Relaxed point defects in C2OS2 (P21/c)

Each is one defect in a periodic cell, named by the atoms that it adds and removes. Nearby atoms may have rearranged, and its site needn't be the most stable one. Unless it was free, the lattice is the bulk crystal's, which may come from another functional.

One interstitial H atom (C24HO12S24, charge +1), loosely relaxed in r2SCAN+rVV10:
61
Lattice="-5.6468 0 7.9016 -5.8957 0 -8.0624 0 -10.6993 0" pbc="T T T"
S -5.436 -1.659 -7.25
S -5.361 -9.536 -6.436
C -5.103 -0.493 -6.016
S -7.375 -4.636 -5.938
O -8 -1.113 -4.858
O -4.677 -0.829 -4.873
S -3.633 -7.231 -4.685
S -7.46 -7.283 -4.576
C -6.795 -4.735 -4.316
H -4.89 -10.648 -4.043
C -2.986 -5.904 -3.795
C -6.816 -5.947 -3.701
S -6.144 -3.403 -3.435
O -5.094 -9.795 -3.233
O -9.363 -9.464 -3.201
C -8.78 -9.857 -2.209
S -2.408 -6.006 -2.174
C -4.672 -10.143 -2.088
S -6.197 -6.061 -2.095
C -9.639 -4.296 -2.105
C -1.917 -4.298 -2.061
C -5.663 -4.368 -2.019
S -8.398 -0.867 -1.913
S -4.42 -1.101 -1.681
O -5.05 -3.907 -1.071
O -9.109 -3.804 -1.125
O -1.365 -3.824 -1.087
S -4.341 -8.985 -0.851
S -8.215 -8.764 -0.917
C -7.768 -0.61 -0.328
C -3.858 -0.776 -0.092
C -0.033 -9.874 0.042
C -7.658 -10.028 0.118
C -3.811 -10.168 0.294
S -7.211 -1.876 0.706
O -10.359 -6.723 0.847
O -6.336 -6.844 0.923
S -3.255 -1.97 0.984
O -2.518 -6.826 1.051
S -7.03 -9.772 1.704
C -9.753 -6.264 1.799
S -3.213 -9.811 1.871
C -5.802 -6.354 1.902
S -9.223 -4.57 1.888
C -1.966 -6.347 2.022
S -5.355 -4.635 2
C -6.65 -0.782 2
C -2.738 -0.794 2.219
O -6.066 -1.174 2.992
S -5.367 -7.287 3.355
C -8.61 -4.689 3.496
C -4.772 -4.719 3.62
C -4.764 -5.932 4.235
S -7.966 -3.358 4.378
S -4.172 -3.364 4.502
O -7.442 -9.548 4.65
C -6.805 -9.862 5.635
S -4.185 -6.016 5.857
S -6.326 -0.841 5.99
S -6.286 -8.683 6.866
C -5.725 -0.484 7.564

One interstitial H atom (C24HO12S24, atomic moments summing to 0.6 μB), loosely relaxed in r2SCAN+rVV10:
61
Lattice="-5.6468 0 7.9016 -5.8957 0 -8.0624 0 -10.6993 0" pbc="T T T"
C -5.843 -10.085 -7.759
S -5.188 -9.936 -6.171
C -4.767 -0.954 -6.002
S -7.416 -4.536 -5.893
O -4.17 -1.398 -5.038
S -7.347 -7.299 -4.795
S -3.498 -7.273 -4.694
C -6.805 -4.756 -4.296
C -6.751 -6.022 -3.801
C -2.89 -5.971 -3.741
S -6.205 -3.473 -3.311
O -9.431 -9.298 -3.07
H -3.866 -9.508 -3.005
O -5.923 -9.308 -2.986
C -4.843 -9.602 -2.493
S -9.955 -6.166 -2.269
S -6.136 -6.236 -2.204
C -8.832 -9.747 -2.11
S -2.265 -6.15 -2.143
C -9.537 -4.45 -2.07
C -5.712 -4.527 -1.96
C -1.841 -4.431 -1.957
S -8.407 -0.766 -1.951
S -4.603 -0.929 -1.908
O -8.952 -4.019 -1.093
O -5.146 -4.122 -0.963
O -1.257 -3.992 -0.983
S -8.293 -8.754 -0.738
S -4.408 -8.701 -0.689
S -0.543 -8.763 -0.627
C -3.964 -0.654 -0.383
C -7.727 -0.616 -0.373
C -7.651 -10.069 0.169
C -3.861 -10.048 0.152
S -10.965 -1.955 0.537
S -7.134 -1.934 0.566
S -3.349 -1.945 0.585
O -10.288 -6.686 0.89
O -6.453 -6.675 0.933
O -2.496 -6.656 0.921
S -3.182 -9.912 1.732
S -6.999 -9.925 1.759
C -9.687 -6.252 1.854
C -5.844 -6.249 1.896
C -1.939 -6.246 1.921
C -6.581 -0.944 1.934
C -2.786 -0.935 1.937
S -9.241 -4.542 2.041
S -5.405 -4.536 2.095
O -5.977 -1.39 2.894
O -2.188 -1.371 2.897
S -5.298 -7.279 3.241
C -8.601 -4.718 3.633
C -4.765 -4.722 3.685
C -4.694 -5.98 4.201
S -8.005 -3.412 4.584
S -4.166 -3.418 4.641
O -7.311 -9.312 4.94
C -6.724 -9.764 5.91
S -6.329 -0.786 6.082
C -5.677 -0.636 7.671

N in place of one C atom (C23NO12S24, charge +1), loosely relaxed in r2SCAN+rVV10:
60
Lattice="-5.6468 0 7.9016 -5.8957 0 -8.0624 0 -10.6993 0" pbc="T T T"
N -5.85 -10.073 -7.729
S -5.397 -9.869 -6.081
C -4.862 -0.857 -5.927
O -4.266 -1.289 -4.975
S -7.443 -7.292 -4.691
S -3.543 -7.321 -4.568
C -6.855 -4.732 -4.375
C -6.817 -5.96 -3.793
C -2.888 -5.978 -3.709
S -6.236 -3.395 -3.482
O -5.379 -9.577 -3.367
C -4.871 -9.967 -2.327
S -9.997 -6.062 -2.25
S -6.177 -6.078 -2.195
C -8.834 -9.801 -2.108
S -2.245 -6.061 -2.109
C -5.702 -4.366 -2.088
C -9.587 -4.335 -2.112
C -1.757 -4.348 -2.042
S -4.524 -0.967 -1.997
S -8.4 -0.814 -1.887
O -9.05 -3.856 -1.132
O -5.094 -3.902 -1.141
O -1.137 -3.861 -1.113
S -4.428 -8.876 -0.989
S -8.265 -8.745 -0.792
S -0.527 -8.734 -0.558
C -3.923 -0.711 -0.403
C -7.737 -0.603 -0.304
C -3.853 -10.128 0.053
C -7.657 -10.033 0.183
S -3.313 -1.973 0.6
S -10.966 -1.895 0.571
S -7.14 -1.889 0.682
O -6.396 -6.812 0.935
O -10.376 -6.857 1.01
O -2.581 -6.798 0.978
S -3.19 -9.88 1.631
S -6.993 -9.816 1.76
C -9.742 -6.378 1.935
C -5.815 -6.338 1.892
C -2.017 -6.329 1.948
C -2.756 -0.889 1.895
S -9.248 -4.669 1.997
S -5.372 -4.616 2.011
C -6.608 -0.83 2.016
S -1.572 -4.612 2.081
O -2.127 -1.272 2.864
O -6.039 -1.238 3.011
S -5.299 -7.297 3.299
C -8.579 -4.761 3.585
C -4.752 -4.725 3.617
C -4.706 -5.953 4.201
S -7.934 -3.415 4.446
S -4.156 -3.382 4.521
O -3.574 -9.397 4.998
O -7.265 -9.277 5.001
C -6.681 -9.72 5.957
S -6.213 -0.753 6.098
C -5.636 -0.593 7.695

N in place of one C atom (C23NO12S24, charge -1), loosely relaxed in r2SCAN+rVV10:
60
Lattice="-5.6468 0 7.9016 -5.8957 0 -8.0624 0 -10.6993 0" pbc="T T T"
N -6.234 -10.293 -7.372
S -7.343 -4.543 -6.009
C -4.67 -1.137 -5.986
S -5.456 -10.258 -5.932
O -3.931 -1.584 -5.122
S -7.432 -7.25 -4.789
S -3.617 -7.224 -4.696
C -6.765 -4.723 -4.395
C -6.796 -5.962 -3.836
C -3.034 -5.926 -3.72
S -6.125 -3.43 -3.456
O -8.991 -9.462 -3.335
O -5.551 -9.305 -3.005
C -8.567 -9.888 -2.282
S -6.223 -6.13 -2.218
S -10.059 -6.022 -2.229
C -9.443 -4.36 -2.168
S -2.505 -6.124 -2.096
C -5.71 -4.435 -2.052
C -4.964 -9.742 -2.031
S -8.188 -0.899 -2.004
C -1.99 -4.444 -1.892
S -4.495 -0.744 -1.85
O -8.767 -3.938 -1.241
O -5.132 -4.007 -1.071
S -8.294 -8.863 -0.856
O -1.454 -4.037 -0.877
S -4.47 -8.734 -0.662
C -7.673 -0.688 -0.375
C -3.891 -0.574 -0.246
C -0.164 -0.636 -0.06
C -7.694 -10.131 0.145
C -3.866 -10.027 0.296
S -10.752 -1.972 0.397
S -7.033 -1.949 0.602
S -3.298 -1.877 0.71
O -10.114 -6.649 0.768
O -2.575 -6.663 0.913
O -6.471 -6.676 0.95
S -7.133 -9.912 1.761
C -9.605 -6.216 1.782
S -3.33 -9.855 1.923
C -5.885 -6.23 1.923
C -1.975 -6.238 1.88
S -9.139 -4.512 1.995
S -5.364 -4.529 2.035
C -6.609 -0.901 1.977
C -2.833 -0.854 2.087
O -6.019 -1.303 2.959
O -2.231 -1.294 3.049
S -5.535 -7.197 3.375
C -8.62 -4.683 3.632
C -4.777 -4.666 3.648
C -4.836 -5.883 4.252
S -4.065 -3.36 4.52
S -7.983 -3.406 4.604
O -7.538 -9.676 4.684
C -6.71 -9.652 5.581
S -6.433 -0.804 6.241
S -5.782 -8.474 6.274

N in place of one C atom (C23NO12S24, atomic moments summing to 0.7 μB), loosely relaxed in r2SCAN+rVV10:
60
Lattice="-5.6468 0 7.9016 -5.8957 0 -8.0624 0 -10.6993 0" pbc="T T T"
N -5.872 -10.131 -7.631
S -5.233 -10.049 -6.117
C -4.732 -1.04 -5.976
O -4.104 -1.51 -5.051
S -7.396 -7.29 -4.732
S -3.61 -7.225 -4.673
C -6.821 -4.733 -4.354
C -6.792 -5.974 -3.797
C -3.006 -5.907 -3.739
S -6.197 -3.417 -3.431
O -9.283 -9.403 -3.203
O -5.491 -9.396 -3.103
C -8.741 -9.83 -2.204
S -10.002 -6.069 -2.204
S -6.17 -6.127 -2.195
C -4.922 -9.816 -2.113
S -2.454 -6.06 -2.117
C -9.512 -4.364 -2.114
C -5.689 -4.419 -2.054
C -1.898 -4.375 -1.979
S -8.338 -0.847 -1.974
S -4.519 -0.829 -1.879
O -8.899 -3.904 -1.167
O -5.08 -3.979 -1.097
O -1.31 -3.952 -1.002
S -8.281 -8.801 -0.825
S -4.398 -8.779 -0.768
C -7.725 -0.654 -0.373
C -3.87 -0.632 -0.295
C -7.674 -10.094 0.142
C -3.791 -10.067 0.204
S -10.949 -1.979 0.5
S -7.096 -1.943 0.581
S -3.277 -1.919 0.683
O -10.237 -6.674 0.835
O -6.499 -6.786 1.022
O -2.578 -6.736 0.973
S -7.037 -9.893 1.733
S -3.163 -9.862 1.798
C -9.676 -6.231 1.816
C -1.994 -6.293 1.943
C -6.588 -0.903 1.935
C -5.898 -6.325 1.974
S -9.186 -4.523 1.969
C -2.743 -0.875 2.021
S -5.407 -4.617 2.072
S -1.537 -4.578 2.105
O -5.989 -1.325 2.905
O -2.14 -1.297 2.99
S -5.412 -7.289 3.39
C -8.625 -4.671 3.592
C -4.776 -4.731 3.672
C -4.76 -5.955 4.268
S -7.97 -3.371 4.52
S -4.135 -3.393 4.551
O -7.462 -9.605 4.727
C -6.772 -9.732 5.73
S -6.291 -0.752 6.132
S -6.213 -8.444 6.711
C -5.672 -0.582 7.74

N in place of one C atom (C23NO12S24, charge -3), loosely relaxed in r2SCAN+rVV10:
60
Lattice="-5.6468 0 7.9016 -5.8957 0 -8.0624 0 -10.6993 0" pbc="T T T"
C -5.925 -10.065 -7.759
S -5.238 -9.891 -6.19
C -4.724 -0.885 -6.053
S -7.554 -7.334 -5.055
O -4.049 -1.31 -5.135
S -3.624 -7.313 -4.68
O -7.641 -1.14 -4.679
C -6.757 -4.875 -4.424
C -6.819 -6.175 -4.018
C -2.917 -6.015 -3.798
O -5.557 -9.576 -3.223
S -6.131 -3.781 -3.185
O -9.5 -9.193 -2.899
S -6.286 -6.384 -2.353
N -5.351 -4.995 -2.325
C -4.983 -9.938 -2.193
S -2.33 -6.164 -2.188
S -10.018 -5.973 -2.238
C -1.832 -4.459 -2.055
C -9.551 -4.268 -2.119
C -8.872 -9.665 -1.967
S -4.579 -0.92 -1.899
S -8.427 -0.683 -1.855
O -1.138 -4.031 -1.148
O -9.002 -3.803 -1.136
S -4.523 -8.894 -0.855
S -0.715 -8.769 -0.596
S -8.283 -8.69 -0.606
O -4.07 -3.259 -0.609
C -3.93 -0.733 -0.273
C -7.749 -0.569 -0.276
C -3.937 -10.151 0.238
C -7.687 -10.033 0.294
S -3.377 -2.281 0.347
S -10.984 -1.913 0.532
S -7.072 -1.889 0.6
O -2.651 -6.444 0.683
O -10.463 -6.743 0.911
O -6.46 -6.701 0.988
C -2.077 -6.163 1.713
S -3.552 -9.562 1.798
S -6.988 -9.895 1.858
C -9.831 -6.307 1.868
C -5.848 -6.226 1.929
S -9.287 -4.621 1.978
S -5.298 -4.524 1.99
C -6.552 -0.908 1.99
S -1.496 -4.516 2.087
C -2.106 -0.963 2.294
O -5.967 -1.369 2.951
S -5.374 -7.184 3.345
C -8.577 -4.78 3.536
C -4.732 -4.628 3.618
C -4.764 -5.842 4.231
S -8.001 -3.463 4.473
S -4.047 -3.314 4.5
O -7.467 -9.344 4.965
C -6.881 -9.783 5.943
S -6.479 -0.8 6.137
C -5.749 -0.617 7.681

N in place of one C atom (C23NO12S24, charge -2, atomic moments summing to 0.7 μB), loosely relaxed in r2SCAN+rVV10:
60
Lattice="-5.6468 0 7.9016 -5.8957 0 -8.0624 0 -10.6993 0" pbc="T T T"
C -5.9 -10.086 -7.806
S -5.256 -9.864 -6.221
C -4.75 -0.862 -6.025
S -7.277 -4.575 -5.847
O -4.065 -1.251 -5.103
S -7.418 -7.253 -4.741
S -3.735 -7.257 -4.541
C -6.744 -4.746 -4.179
C -2.945 -5.962 -3.732
C -6.809 -6.015 -3.641
S -6.301 -3.283 -3.392
O -5.517 -9.577 -3.289
C -4.977 -9.894 -2.249
S -9.993 -6.088 -2.234
C -9.539 -4.375 -2.174
N -4.71 -4.022 -2.209
C -8.874 -9.844 -2.116
S -6.478 -6.521 -2.062
S -2.346 -6.059 -2.121
C -1.722 -4.397 -2.092
S -8.401 -0.856 -1.998
S -4.55 -0.883 -1.913
O -9.033 -3.859 -1.197
O -1.101 -3.932 -1.151
O -4.617 -3.439 -1.127
S -4.554 -8.733 -0.94
S -8.354 -8.86 -0.742
S -0.628 -8.807 -0.72
C -7.781 -0.727 -0.394
C -3.923 -0.558 -0.335
C -3.89 -9.965 0.085
C -7.76 -10.186 0.173
S -7.073 -2.021 0.5
S -10.99 -1.931 0.582
S -3.293 -1.79 0.709
O -2.444 -6.625 0.913
O -10.4 -6.784 0.957
O -6.627 -6.952 1.118
S -7.062 -10.02 1.739
S -3.269 -9.656 1.662
C -9.777 -6.33 1.903
C -1.885 -6.238 1.939
S -9.174 -4.659 1.945
C -6.563 -1.015 1.871
C -5.943 -6.463 1.996
S -5.317 -4.795 1.953
C -2.857 -0.651 2.009
O -5.926 -1.437 2.821
O -2.314 -0.995 3.039
S -5.408 -7.373 3.42
C -8.5 -4.771 3.521
C -4.666 -4.839 3.556
C -4.692 -6.027 4.217
S -7.734 -3.474 4.343
S -4.037 -3.475 4.404
O -7.424 -9.46 4.885
O -3.597 -9.389 4.997
C -6.814 -9.862 5.858
S -6.366 -0.867 6.084
C -5.708 -0.653 7.663

N in place of one C atom (C23NO12S24, charge +1), relaxed in HSE06:
60
Lattice="-5.6468 0 7.9016 -5.8957 0 -8.0624 0 -10.6993 0" pbc="T T T"
N -5.859 -10.109 -7.76
S -5.37 -9.905 -6.142
C -4.87 -0.885 -5.967
O -4.285 -1.314 -5.014
S -7.426 -7.284 -4.722
S -3.543 -7.284 -4.589
C -6.843 -4.747 -4.367
C -6.818 -5.971 -3.798
C -2.907 -5.955 -3.71
S -6.241 -3.432 -3.445
O -5.361 -9.553 -3.305
O -9.409 -9.394 -3.084
C -4.854 -9.944 -2.273
S -10.025 -6.06 -2.258
S -6.209 -6.105 -2.196
C -8.795 -9.802 -2.123
S -2.289 -6.044 -2.109
C -5.75 -4.408 -2.059
C -9.623 -4.35 -2.107
C -1.809 -4.349 -2.028
S -4.501 -0.936 -1.96
S -8.365 -0.799 -1.903
O -5.171 -3.952 -1.099
O -9.103 -3.874 -1.121
O -1.21 -3.864 -1.09
S -4.42 -8.869 -0.942
S -8.269 -8.757 -0.803
S -0.514 -8.778 -0.591
C -3.905 -0.689 -0.37
C -7.728 -0.595 -0.318
C -3.847 -10.118 0.093
C -7.669 -10.036 0.176
S -10.985 -1.916 0.554
S -3.316 -1.945 0.64
S -7.132 -1.871 0.669
O -6.326 -6.779 0.906
O -10.306 -6.824 0.98
O -2.505 -6.776 0.951
S -3.214 -9.878 1.677
S -7.03 -9.826 1.755
C -9.698 -6.345 1.914
C -5.773 -6.308 1.874
C -1.967 -6.314 1.934
C -2.799 -0.875 1.942
S -9.213 -4.651 1.993
S -5.347 -4.602 2.011
C -6.637 -0.824 2.002
S -1.539 -4.612 2.09
O -2.201 -1.266 2.919
O -6.079 -1.234 2.996
S -5.298 -7.269 3.274
C -8.58 -4.747 3.588
C -4.752 -4.721 3.619
C -4.718 -5.942 4.195
S -7.949 -3.416 4.467
S -4.162 -3.397 4.54
O -7.209 -9.305 4.968
C -6.651 -9.753 5.928
S -6.218 -0.775 6.087
C -5.648 -0.622 7.676

N in place of one C atom (C23NO12S24, atomic moments summing to 0.7 μB), loosely relaxed in HSE06:
60
Lattice="-5.6468 0 7.9016 -5.8957 0 -8.0624 0 -10.6993 0" pbc="T T T"
N -5.869 -10.131 -7.637
S -5.243 -10.048 -6.126
C -4.76 -1.028 -5.976
O -4.146 -1.497 -5.05
S -7.395 -7.276 -4.736
S -3.61 -7.21 -4.675
C -6.816 -4.738 -4.353
C -6.797 -5.969 -3.797
C -3.011 -5.901 -3.739
S -6.201 -3.431 -3.424
O -9.244 -9.415 -3.204
O -5.453 -9.409 -3.105
C -8.715 -9.84 -2.203
S -10.018 -6.061 -2.211
S -6.19 -6.12 -2.197
C -4.896 -9.828 -2.114
S -2.464 -6.053 -2.121
C -9.537 -4.37 -2.119
C -5.719 -4.426 -2.053
C -1.927 -4.379 -1.983
S -8.326 -0.842 -1.966
S -4.508 -0.827 -1.871
O -8.936 -3.91 -1.172
O -5.125 -3.986 -1.094
O -1.352 -3.954 -1.007
S -8.269 -8.816 -0.839
S -4.39 -8.794 -0.781
C -7.722 -0.648 -0.37
C -3.868 -0.625 -0.291
C -7.674 -10.096 0.138
C -3.793 -10.068 0.202
S -10.96 -1.961 0.512
S -7.105 -1.927 0.594
S -3.286 -1.903 0.695
O -10.198 -6.671 0.838
O -6.456 -6.779 1.018
O -2.54 -6.731 0.976
S -7.048 -9.895 1.725
S -3.174 -9.866 1.791
C -9.65 -6.225 1.819
C -1.968 -6.287 1.945
C -6.612 -0.89 1.935
C -5.868 -6.317 1.971
S -9.169 -4.533 1.971
C -2.77 -0.865 2.022
S -5.39 -4.622 2.072
S -1.52 -4.588 2.108
O -6.027 -1.31 2.908
O -2.181 -1.285 2.994
S -5.405 -7.274 3.38
C -8.621 -4.676 3.592
C -4.772 -4.733 3.67
C -4.762 -5.948 4.262
S -7.976 -3.383 4.522
S -4.136 -3.406 4.554
O -7.418 -9.627 4.73
C -6.745 -9.756 5.734
S -6.28 -0.755 6.14
S -6.207 -8.469 6.719
C -5.67 -0.575 7.743

N in place of one C atom (C23NO12S24, charge -1), loosely relaxed in HSE06:
60
Lattice="-5.6468 0 7.9016 -5.8957 0 -8.0624 0 -10.6993 0" pbc="T T T"
N -6.228 -10.248 -7.374
S -7.334 -4.551 -6.015
C -4.723 -1.116 -5.98
S -5.477 -10.24 -5.931
O -4.02 -1.592 -5.11
S -7.4 -7.248 -4.818
S -3.58 -7.223 -4.709
C -6.771 -4.735 -4.402
C -6.791 -5.968 -3.853
C -3.021 -5.928 -3.727
S -6.159 -3.446 -3.448
O -8.922 -9.444 -3.321
O -5.454 -9.311 -3.015
C -8.526 -9.877 -2.267
S -6.235 -6.136 -2.237
C -9.493 -4.369 -2.154
S -2.492 -6.125 -2.108
C -5.756 -4.45 -2.06
C -4.898 -9.752 -2.032
S -8.174 -0.879 -1.996
C -2.028 -4.445 -1.899
S -4.469 -0.747 -1.842
O -8.838 -3.943 -1.222
O -5.201 -4.018 -1.074
S -8.265 -8.861 -0.853
O -1.514 -4.025 -0.885
S -4.446 -8.748 -0.665
C -7.672 -0.679 -0.369
C -3.891 -0.579 -0.237
C -0.169 -0.583 -0.055
C -7.693 -10.131 0.148
C -3.871 -10.04 0.301
S -10.777 -1.922 0.4
S -7.055 -1.941 0.611
S -3.303 -1.874 0.72
O -10.061 -6.655 0.773
O -6.405 -6.686 0.949
O -2.515 -6.665 0.897
S -7.152 -9.924 1.766
C -9.569 -6.219 1.786
S -3.336 -9.875 1.92
C -5.848 -6.235 1.929
C -1.933 -6.239 1.867
S -9.136 -4.523 1.997
S -5.346 -4.547 2.045
C -6.645 -0.902 1.976
C -2.855 -0.861 2.089
O -6.068 -1.313 2.955
O -2.268 -1.304 3.051
S -5.525 -7.191 3.375
C -8.627 -4.692 3.63
C -4.784 -4.679 3.661
C -4.842 -5.887 4.26
S -4.089 -3.378 4.538
S -8.017 -3.418 4.609
O -7.509 -9.68 4.674
C -6.68 -9.67 5.568
S -4.197 -6.019 5.845
S -5.753 -8.471 6.236
S -6.435 -0.744 6.246

Cl in place of one S atom (C24ClO12S23, charge +1), loosely relaxed in r2SCAN+rVV10:
60
Lattice="-5.6468 0 7.9016 -5.8957 0 -8.0624 0 -10.6993 0" pbc="T T T"
C -5.838 -10.086 -7.789
S -5.192 -9.973 -6.193
C -4.782 -0.999 -6.047
O -4.214 -1.471 -5.079
S -7.39 -7.318 -4.774
S -3.536 -7.285 -4.67
C -6.8 -4.757 -4.402
C -6.761 -5.993 -3.852
C -2.963 -5.964 -3.719
Cl -6.261 -3.377 -3.581
O -9.422 -9.272 -3.085
O -5.693 -9.183 -2.952
S -9.945 -6.124 -2.314
S -6.312 -6.366 -2.196
S -2.245 -6.131 -2.159
C -8.826 -9.729 -2.13
C -9.425 -4.429 -2.143
C -5.035 -9.653 -2.036
C -1.812 -4.414 -1.979
S -8.367 -0.742 -1.983
S -4.54 -0.656 -1.956
C -5.612 -4.963 -1.694
O -8.732 -4.036 -1.222
O -1.196 -3.979 -1.025
O -5.018 -4.336 -0.923
S -8.322 -8.747 -0.726
S -4.442 -8.684 -0.677
S -0.547 -8.749 -0.633
C -7.718 -0.602 -0.393
C -3.855 -0.542 -0.375
C -7.666 -10.063 0.169
C -3.798 -10.013 0.206
S -10.952 -1.959 0.452
S -7.094 -1.927 0.514
S -3.237 -1.879 0.518
O -6.41 -6.586 0.843
O -10.34 -6.72 0.914
O -2.662 -6.73 0.984
S -7.009 -9.926 1.76
S -3.166 -9.906 1.805
C -9.731 -6.279 1.87
C -2.036 -6.301 1.929
C -5.854 -6.177 1.851
C -6.543 -0.937 1.894
C -2.72 -0.921 1.931
S -9.313 -4.558 2.048
S -1.538 -4.6 2.069
S -5.466 -4.463 2.105
O -5.931 -1.393 2.84
O -2.127 -1.393 2.879
S -5.36 -7.212 3.204
C -8.692 -4.71 3.652
C -4.789 -4.665 3.671
C -4.732 -5.929 4.175
S -8.057 -3.402 4.585
S -4.116 -3.385 4.611
O -7.351 -9.25 4.933
C -6.748 -9.717 5.881
S -6.309 -0.736 6.014
C -5.659 -0.622 7.608

Cl in place of one S atom (C24ClO12S23, atomic moments summing to 0.7 μB), loosely relaxed in r2SCAN+rVV10:
60
Lattice="-5.6468 0 7.9016 -5.8957 0 -8.0624 0 -10.6993 0" pbc="T T T"
C -5.866 -10.059 -7.801
S -5.218 -9.886 -6.212
C -4.768 -0.897 -6.036
O -4.144 -1.329 -5.085
S -3.518 -7.301 -4.668
S -7.386 -7.214 -4.685
C -6.828 -4.66 -4.4
C -2.883 -5.981 -3.757
C -6.8 -5.858 -3.765
Cl -6.354 -3.187 -3.707
O -5.605 -9.387 -3.16
O -9.43 -9.347 -3.1
C -4.994 -9.775 -2.185
S -9.988 -6.087 -2.24
S -2.158 -6.137 -2.201
C -8.828 -9.8 -2.144
S -6.495 -6.154 -2.068
C -9.54 -4.369 -2.079
C -1.768 -4.412 -2.026
S -8.376 -0.814 -1.992
S -4.509 -0.773 -1.953
C -5.181 -4.997 -1.826
O -1.161 -3.958 -1.072
O -8.944 -3.923 -1.117
S -4.478 -8.706 -0.857
S -8.314 -8.811 -0.756
O -4.741 -4.571 -0.809
S -0.565 -8.749 -0.685
C -7.733 -0.666 -0.397
C -3.867 -0.536 -0.37
C -3.827 -9.967 0.124
C -7.68 -10.124 0.159
S -7.086 -1.977 0.518
S -10.983 -1.919 0.524
S -3.287 -1.819 0.624
O -10.355 -6.745 0.93
O -6.404 -6.719 0.937
O -2.606 -6.768 1.007
S -7.013 -9.963 1.741
S -3.243 -9.75 1.732
C -9.738 -6.3 1.881
C -5.831 -6.267 1.913
C -6.553 -0.974 1.891
C -2.01 -6.29 1.956
S -9.31 -4.581 2.041
S -1.51 -4.591 2.035
C -2.864 -0.762 1.998
S -5.407 -4.551 2.089
O -5.943 -1.415 2.848
O -2.35 -1.172 3.017
S -5.329 -7.266 3.294
C -8.627 -4.731 3.614
C -4.777 -4.7 3.682
C -4.725 -5.945 4.226
S -8.009 -3.41 4.533
S -4.156 -3.38 4.601
O -7.359 -9.325 4.899
C -6.76 -9.764 5.864
S -6.335 -0.782 6.044
C -5.691 -0.613 7.637

Cl in place of one S atom (C24ClO12S23, charge +1), loosely relaxed in HSE06:
60
Lattice="-5.6468 0 7.9016 -5.8957 0 -8.0624 0 -10.6993 0" pbc="T T T"
C -5.892 -10.085 -7.791
S -5.279 -9.945 -6.193
C -4.828 -0.943 -6.039
S -7.298 -4.513 -5.901
O -4.252 -1.392 -5.073
S -7.284 -7.211 -4.707
C -6.789 -4.645 -4.266
C -2.926 -5.969 -3.741
C -6.778 -5.88 -3.721
Cl -6.356 -3.243 -3.45
O -9.342 -9.344 -3.155
S -2.422 -3.43 -3.238
O -5.556 -9.2 -3.052
C -8.793 -9.808 -2.183
S -2.202 -6.186 -2.197
C -4.951 -9.659 -2.109
C -9.621 -4.535 -2.079
S -6.657 -6.278 -2.013
S -8.319 -0.799 -2.041
S -4.456 -0.647 -1.994
C -1.846 -4.477 -1.938
C -5.535 -5.229 -1.473
O -9.026 -4.176 -1.089
O -4.773 -4.533 -0.987
O -1.277 -4.062 -0.954
S -8.397 -8.844 -0.754
S -0.572 -8.769 -0.664
S -4.448 -8.684 -0.731
C -7.719 -0.66 -0.438
C -3.838 -0.513 -0.396
C -7.724 -10.141 0.143
C -3.82 -9.992 0.181
S -7.084 -1.967 0.472
S -10.957 -1.923 0.479
S -3.257 -1.834 0.531
O -6.272 -6.431 0.697
O -10.183 -6.634 0.829
O -2.435 -6.642 1.016
S -7.11 -10 1.742
C -5.761 -6.071 1.749
S -3.261 -9.865 1.799
C -9.635 -6.213 1.822
C -6.618 -0.988 1.872
C -1.873 -6.204 1.988
C -2.866 -0.874 1.962
S -9.289 -4.503 2.092
S -5.414 -4.393 2.093
O -6.035 -1.438 2.831
S -5.33 -7.175 3.037
O -2.367 -1.351 2.953
S -9.111 -7.251 3.149
C -8.677 -4.706 3.684
C -4.784 -4.672 3.659
C -4.743 -5.953 4.094
S -4.202 -3.433 4.694
O -7.208 -9.277 4.858
S -4.16 -6.227 5.689
C -6.671 -9.741 5.839
S -6.259 -0.748 6.003
C -5.671 -0.614 7.613

Cl in place of one S atom (C24ClO12S23, atomic moments summing to 0.6 μB), loosely relaxed in HSE06:
60
Lattice="-5.6468 0 7.9016 -5.8957 0 -8.0624 0 -10.6993 0" pbc="T T T"
C -5.871 -10.064 -7.803
S -5.235 -9.882 -6.219
C -4.8 -0.879 -6.032
O -4.191 -1.307 -5.077
S -3.502 -7.286 -4.685
S -7.375 -7.2 -4.691
C -6.828 -4.648 -4.4
C -2.88 -5.979 -3.762
C -6.813 -5.84 -3.773
Cl -6.376 -3.178 -3.705
O -5.544 -9.404 -3.173
O -9.384 -9.362 -3.102
C -4.953 -9.792 -2.192
S -10.004 -6.094 -2.231
S -2.177 -6.134 -2.204
C -8.8 -9.813 -2.143
S -6.514 -6.127 -2.08
C -9.578 -4.388 -2.074
C -1.8 -4.424 -2.022
S -8.362 -0.813 -1.982
S -4.489 -0.777 -1.952
C -5.22 -4.978 -1.825
O -1.208 -3.973 -1.066
O -9.002 -3.942 -1.107
S -4.465 -8.726 -0.874
S -8.309 -8.821 -0.77
O -4.784 -4.55 -0.816
S -0.559 -8.768 -0.702
C -7.728 -0.661 -0.393
C -3.871 -0.54 -0.368
C -3.837 -9.979 0.119
C -7.684 -10.125 0.152
S -7.097 -1.963 0.533
S -10.991 -1.904 0.542
S -3.3 -1.806 0.641
O -10.308 -6.734 0.922
O -6.355 -6.715 0.939
O -2.547 -6.764 1.007
S -7.035 -9.965 1.733
S -3.264 -9.758 1.724
C -9.704 -6.29 1.874
C -5.798 -6.264 1.917
C -6.588 -0.961 1.895
C -1.967 -6.281 1.955
S -9.29 -4.585 2.038
S -1.482 -4.597 2.032
C -2.895 -0.756 2.004
S -5.389 -4.56 2.098
O -5.993 -1.399 2.854
O -2.397 -1.163 3.024
S -5.314 -7.25 3.292
C -8.62 -4.739 3.609
C -4.773 -4.71 3.691
C -4.723 -5.944 4.236
S -8.018 -3.432 4.542
S -4.168 -3.397 4.616
O -7.308 -9.348 4.887
C -6.728 -9.782 5.857
S -6.321 -0.785 6.056
C -5.691 -0.611 7.645
